Relaxed surfaces of Os4AlSi3 (P4/mmm)

Miller indices refer to the conventional cell with roughly a = 2.9 Å, c = 11.8 Å. A slab's termination, or an adsorbate's site, needn't be the most stable one. Unless it was free, the lattice is the bulk crystal's, which may come from another functional.

A (001) slab (2 Al, 8 Os and 6 Si atoms), relaxed in PBEsol:
16
Lattice="4.1602 0 0 0 4.1602 0 0 0 26.2092" pbc="T T F"
Si 2.08 0 7.532
Os 0 0 8.728
Os 2.08 2.08 8.728
Si 0 2.08 10.048
Si 2.08 0 10.227
Os 0 0 11.556
Os 2.08 2.08 11.556
Al 2.08 0 13.121
Al 0 2.08 13.088
Os 0 0 14.653
Os 2.08 2.08 14.653
Si 0 2.08 15.982
Si 2.08 0 16.161
Os 0 0 17.482
Os 2.08 2.08 17.482
Si 0 2.08 18.677

A (001) slab (1 Al, 4 Os and 3 Si atoms), relaxed in PBEsol with the first 4 atoms held:
8
Lattice="2.9417 0 0 0 2.9417 0 0 0 24.6354" pbc="T T F"
Os 0 0 10.075
Si 1.471 1.471 11.531
Os 0 0 12.986
Si 1.471 1.471 14.513
Os 0 0 7.277
Si 1.471 1.471 8.517
Os 0 0 15.902
Al 1.471 1.471 17.414

A (110) slab (5 Al, 20 Os and 15 Si atoms), relaxed in PBEsol:
40
Lattice="4.1602 0 0 0 11.8292 0 0 0 22.7003" pbc="T T F"
Al 0 0 7.077
Si 0 2.955 7.126
Si 0 8.874 7.126
Os 2.08 1.575 7.231
Si 0 5.915 7.164
Os 2.08 10.254 7.231
Os 2.08 4.454 7.313
Os 2.08 7.375 7.313
Al 2.08 0 9.232
Os 0 1.581 9.29
Si 2.08 2.937 9.253
Os 0 4.464 9.33
Si 2.08 5.915 9.271
Os 0 7.365 9.33
Si 2.08 8.892 9.253
Os 0 10.248 9.29
Al 0 0 11.35
Os 2.08 1.564 11.35
Si 0 2.933 11.35
Os 2.08 4.451 11.35
Si 0 5.915 11.35
Os 2.08 7.378 11.35
Si 0 8.896 11.35
Os 2.08 10.265 11.35
Os 0 1.581 13.411
Si 2.08 2.937 13.447
Os 0 4.464 13.371
Si 2.08 5.915 13.429
Os 0 7.365 13.371
Si 2.08 8.892 13.447
Os 0 10.248 13.411
Al 2.08 0 13.469
Os 2.08 4.454 15.388
Os 2.08 7.375 15.388
Os 2.08 1.575 15.469
Si 0 5.915 15.536
Os 2.08 10.254 15.469
Al 0 0 15.624
Si 0 2.955 15.574
Si 0 8.874 15.574

A (104) slab (5 Al, 20 Os and 15 Si atoms), relaxed in PBEsol:
40
Lattice="2.9417 0 0 0 16.6849 0 0 0 22.8564" pbc="T T F"
Al 1.471 9.419 7.082
Si 1.471 5.22 7.24
Os 0 7.224 7.236
Si 1.471 13.653 7.203
Si 1.471 1.076 7.259
Os 0 11.656 7.336
Os 0 3.112 7.394
Os 0 15.701 7.391
Os 0 5.211 9.328
Al 1.471 7.359 9.302
Si 1.471 11.529 9.275
Os 0 1.056 9.421
Si 1.471 3.191 9.373
Os 0 9.52 9.373
Os 0 13.631 9.404
Si 1.471 15.696 9.363
Os 0 3.117 11.386
Al 1.471 5.275 11.428
Si 1.471 9.439 11.357
Os 0 11.551 11.41
Si 1.471 13.617 11.428
Os 0 15.684 11.446
Si 1.471 1.11 11.5
Os 0 7.433 11.47
Os 0 9.494 13.435
Os 0 1.029 13.483
Os 0 5.338 13.528
Si 1.471 7.359 13.483
Si 1.471 11.538 13.493
Os 0 13.604 13.453
Al 1.471 3.191 13.554
Si 1.471 15.706 13.582
Os 0 7.438 15.463
Os 0 11.534 15.466
Os 0 15.578 15.52
Os 0 3.325 15.62
Si 1.471 5.329 15.616
Si 1.471 9.474 15.598
Si 1.471 13.581 15.653
Al 1.471 1.131 15.775

A (103) slab (10 Al, 40 Os and 30 Si atoms), relaxed in PBEsol with the first 30 atoms held:
80
Lattice="5.8834 0 0 0 14.7584 0 0 0 26.1691" pbc="T T F"
Os 0 8.984 11.064
Os 2.942 8.984 11.064
Al 1.471 6.843 11.302
Al 4.413 6.843 11.302
Os 0 4.702 11.539
Os 2.942 4.702 11.539
Si 1.471 2.733 11.906
Si 4.413 2.733 11.906
Os 0 0.63 12.172
Os 2.942 0.63 12.172
Si 1.471 13.342 12.48
Si 4.413 13.342 12.48
Os 0 11.296 12.789
Os 2.942 11.296 12.789
Si 1.471 9.193 13.055
Si 4.413 9.193 13.055
Os 0 7.225 13.421
Os 2.942 7.225 13.421
Al 1.471 5.084 13.659
Al 4.413 5.084 13.659
Os 0 2.943 13.897
Os 2.942 2.943 13.897
Si 1.471 0.974 14.263
Si 4.413 0.974 14.263
Os 0 13.63 14.53
Os 2.942 13.63 14.53
Si 1.471 11.583 14.838
Si 4.413 11.583 14.838
Os 0 9.537 15.147
Os 2.942 9.537 15.147
Si 1.471 5.896 7.375
Si 1.471 2.077 7.75
Os 2.984 4.006 7.668
Os 5.841 4.006 7.668
Si 4.413 1.972 7.764
Os 0.019 0.027 8.185
Os 2.923 0.027 8.185
Si 1.471 12.744 8.266
Si 4.413 12.775 8.286
Os 2.947 10.829 8.727
Os 5.878 10.829 8.727
Al 4.413 8.647 8.814
Al 1.471 8.655 8.845
Os 2.957 6.527 9.173
Os 5.868 6.527 9.173
Si 4.413 4.56 9.527
Si 1.471 4.465 9.564
Os 0.002 2.343 9.912
Os 2.94 2.343 9.912
Si 1.471 0.328 10.132
Si 4.413 0.315 10.124
Os -0.001 13.049 10.491
Os 2.942 13.049 10.491
Si 1.471 10.959 10.673
Si 4.413 10.958 10.679
Si 1.471 7.422 15.427
Si 4.413 7.424 15.435
Os 0 5.432 15.728
Os 2.941 5.432 15.728
Al 4.413 3.31 16.031
Al 1.471 3.326 16.056
Os 0.002 1.18 16.238
Os 2.94 1.18 16.238
Si 1.471 13.873 16.558
Si 4.413 13.997 16.632
Os 2.963 11.813 16.887
Os 5.862 11.813 16.887
Si 4.413 9.75 17.2
Si 1.471 9.811 17.242
Os 0.022 7.763 17.392
Os 2.92 7.763 17.392
Si 1.471 5.703 17.832
Si 4.413 5.775 17.806
Os 2.989 3.776 18.076
Os 5.836 3.776 18.076
Al 4.413 1.567 18.51
Al 1.471 1.768 18.508
Os 0.151 14.241 18.496
Os 2.791 14.241 18.496
Si 4.413 12.512 18.775

A (111) slab (10 Al, 40 Os and 30 Si atoms), relaxed in PBEsol:
80
Lattice="8.3203 0 0 2.0801 12.0107 0 0 0 24.6233" pbc="T T F"
Si 8.353 5.636 7.407
Os 6.351 7.043 7.646
Si 8.312 8.534 7.637
Os 2.011 7.063 7.686
Si 4.19 8.401 7.667
Os 2.095 9.783 8.009
Os 6.223 9.82 8.008
Al 4.131 11.338 8.081
Al 8.349 11.335 8.087
Os 4.17 0.775 8.497
Os 8.302 0.874 8.528
Si 2.111 2.144 8.594
Si 6.214 2.173 8.642
Os 8.399 3.696 8.946
Os 4.138 3.594 9.121
Si 6.222 5.07 9.108
Si 2.133 5.117 9.162
Os 4.222 6.49 9.472
Os 8.278 6.514 9.682
Si 2.067 8.059 9.819
Si 6.257 8.055 9.792
Os 4.154 9.374 10.024
Os 8.328 9.39 10.011
Al 2.083 10.957 10.23
Al 6.24 10.945 10.255
Os 2.091 0.484 10.524
Os 6.232 0.494 10.58
Si 4.165 1.799 10.744
Si 8.322 1.81 10.762
Os 6.327 3.352 10.978
Os 2.017 3.32 11.102
Si 4.169 4.746 11.278
Si 8.332 4.716 11.268
Os 2.144 6.188 11.5
Os 6.189 6.176 11.645
Si 4.164 7.639 11.765
Si 8.323 7.696 11.854
Os 6.249 9.032 12.04
Os 2.074 9.032 12.071
Al 4.16 10.569 12.305
Al 8.32 10.571 12.318
Os 4.152 0.097 12.583
Os 8.326 0.097 12.552
Si 2.077 1.433 12.77
Si 6.236 1.49 12.858
Os 4.212 2.953 12.979
Os 8.257 2.941 13.123
Si 6.231 4.383 13.345
Si 2.069 4.412 13.355
Os 8.383 5.808 13.521
Os 4.073 5.776 13.645
Si 2.078 7.319 13.861
Si 6.236 7.329 13.88
Os 4.169 8.635 14.043
Os 8.31 8.644 14.099
Al 2.077 10.183 14.394
Al 6.241 10.194 14.368
Os 4.152 11.749 14.612
Os 8.326 11.766 14.599
Si 4.144 1.074 14.831
Si 8.334 1.07 14.805
Os 2.123 2.614 14.942
Os 6.179 2.638 15.151
Si 8.268 4.012 15.461
Si 4.179 4.059 15.516
Os 6.263 5.535 15.502
Os 2.002 5.432 15.677
Si 4.186 6.956 15.981
Si 8.29 6.985 16.029
Os 2.099 8.255 16.095
Os 6.231 8.354 16.126
Al 4.132 9.804 16.536
Al 8.349 9.801 16.543
Os 6.258 11.319 16.615
Os 2.065 11.357 16.614
Os 8.389 2.066 16.937
Si 2.089 0.594 16.986
Si 6.21 0.727 16.956
Os 4.049 2.086 16.977
Si 2.047 3.492 17.216
